Relaxed surfaces of Li2InAlTe4 (I-4)

Miller indices refer to the conventional cell with roughly a = 6.4 Å, c = 12.3 Å. A slab's termination, or an adsorbate's site, needn't be the most stable one. Unless it was free, the lattice is the bulk crystal's, which may come from another functional.

A (101) slab (3 Al, 3 In, 6 Li and 12 Te atoms), relaxed in r2SCAN with the first 11 atoms held:
24
Lattice="6.4398 0 0 -3.2199 6.9169 0 0 0 30.654" pbc="T T F"
Li 3.22 2.709 12.085
Te 4.917 0.646 12.869
In 0 5.418 13.51
Te 1.565 3.212 14.268
Al 0 1.21 14.935
Te -1.698 6.105 15.64
Li 3.22 3.919 16.36
Te 4.875 1.795 16.962
Li 0 6.628 17.785
Te 1.698 4.565 18.569
In 0 2.42 19.209
Te -1.503 3.686 7.144
Te 1.654 6.142 8.328
In 3.634 1.669 8.417
Al 0.012 4.272 9.165
Te 1.44 2.168 10.004
Li 3.164 6.8 10.589
Te -1.528 4.783 11.246
Te 1.542 0.189 19.956
Al 3.117 5.167 20.716
Te 4.662 3.069 21.298
Li 3.565 0.602 21.757
Li 0.08 4.1 22.877
Te 2.042 5.797 22.952

A (100) slab (4 Al, 4 In, 8 Li and 16 Te atoms), relaxed in r2SCAN:
32
Lattice="6.4398 0 0 0 12.2435 0 0 0 27.1298" pbc="T T F"
Te 1.425 4.857 7.037
Te 5.035 1.771 7.157
Li 6.344 6.494 8.449
Al 0.179 3.277 8.565
Li 2.824 5.747 9.097
In 3.67 0.628 9.182
Te 4.814 10.58 10.232
Te 5.023 4.718 10.268
Te 1.511 1.822 10.4
Te 1.648 7.884 10.409
Li 6.4 0.023 11.819
Al 3.236 9.346 11.927
Li 3.241 3.322 12
In 0.016 6.344 12.083
Te 1.65 10.822 13.398
Te 4.981 1.763 13.53
Te 4.679 7.884 13.6
Te 1.57 4.701 13.732
In 3.204 0.222 15.047
Li 6.419 9.443 15.13
Al 6.424 3.224 15.203
Li 3.259 6.145 15.311
Te 1.572 1.763 16.721
Te 1.709 7.944 16.73
Te 4.846 4.459 16.898
Te 4.637 10.839 16.861
In 5.99 6.75 17.948
Li 0.396 11.869 18.033
Al 3.041 9.399 18.565
Li 3.315 0.373 18.681
Te 4.625 7.893 19.973
Te 1.795 10.979 20.093

A (101) slab (3 Al, 3 In, 6 Li and 12 Te atoms), relaxed in r2SCAN with the first 12 atoms held:
24
Lattice="6.4398 0 0 -3.2199 6.9169 0 0 0 30.7186" pbc="T T F"
Al 0 1.21 11.445
Te -1.698 6.105 12.15
Li 3.22 3.919 12.869
Te 4.875 1.795 13.472
Li 0 6.628 14.294
Te 1.698 4.565 15.079
In 0 2.42 15.719
Te 1.565 0.214 16.477
Al 3.22 5.129 17.144
Te 4.742 3.108 17.849
Li 3.22 0.921 18.569
Te 1.655 5.714 19.172
Te -1.253 4.721 7.52
Li 3.362 6.558 7.699
Li 3.56 3.025 8.877
Te 4.85 0.658 9.423
In -0.13 5.374 9.929
Te 1.534 3.233 10.762
Li -0.077 3.742 20.065
Te 1.572 1.568 20.716
In 3.197 6.221 21.477
Al 3.612 1.913 22.221
Te -1.604 4.15 22.406
Te 4.672 0.027 23.521

A (110) slab (3 Al, 3 In, 6 Li and 12 Te atoms), relaxed in r2SCAN with the first 8 atoms held:
24
Lattice="7.6296 0 0 -2.1941 7.3073 0 0 0 25.848" pbc="T T F"
Te 5.378 4.55 11.724
Li 0 0 11.817
In 2.718 3.654 11.817
Te 2.624 0.848 11.911
Al 3.815 0 14.094
Te 6.29 0.88 14.064
Li -1.097 3.654 14.094
Te 1.49 4.684 14.124
Te 2.795 0.827 6.878
Te 5.451 4.465 7.301
Li 2.856 3.422 7.578
In -1.676 7.15 7.81
Li 3.736 0.078 9.383
Al 6.527 3.637 9.533
Te 1.357 4.571 9.538
Te 6.356 1.005 9.58
Te 2.638 0.948 16.239
In -2.182 7.278 16.365
Te 5.27 4.467 16.458
Li 2.571 3.734 16.565
Al -0.638 3.458 18.107
Li 1.771 7.083 18.316
Te 6.52 0.989 18.728
Te 1.441 4.469 18.979

A (102) slab (5 Al, 5 In, 10 Li and 20 Te atoms), relaxed in r2SCAN with the first 8 atoms held:
40
Lattice="6.4398 0 0 0 17.7704 0 0 0 23.4056" pbc="T T F"
Te 1.655 6.23 11.607
Li 0 3.993 11.718
Li 0 8.436 11.718
Te 1.522 10.737 11.737
Al 0 12.878 11.718
Te 1.565 14.988 11.728
In 0 17.321 11.718
Te 1.698 1.787 11.799
Te 1.557 1.847 7.038
Te 1.855 10.855 6.968
Te 1.723 15.463 6.978
Te 1.823 6.371 7.295
Li 0.326 8.752 7.606
Li 0.433 13.082 7.56
Al 0.459 17.395 7.829
In 0.384 4.141 7.981
Li 3.149 1.81 9.415
In 3.119 10.815 9.355
Li 3.145 15.119 9.354
Te 4.857 17.432 9.382
Al 3.248 6.414 9.503
Te 4.792 8.482 9.527
Te 4.633 4.139 9.617
Te 4.932 12.985 9.57
Te 4.808 12.818 13.794
Te 4.823 3.736 13.926
In 3.244 5.992 13.933
Te 4.81 8.378 13.953
Li 3.15 10.614 14.006
Te 4.754 17.315 13.958
Al 3.145 1.647 14.056
Li 3.098 15.1 14.105
Al 0.397 8.3 15.488
In 0.441 12.836 15.6
Li 0.424 17.19 15.824
Li 0.324 3.677 15.867
Te 1.603 6.177 16.222
Te 1.95 1.607 16.277
Te 1.556 10.381 16.388
Te 1.794 14.894 16.552
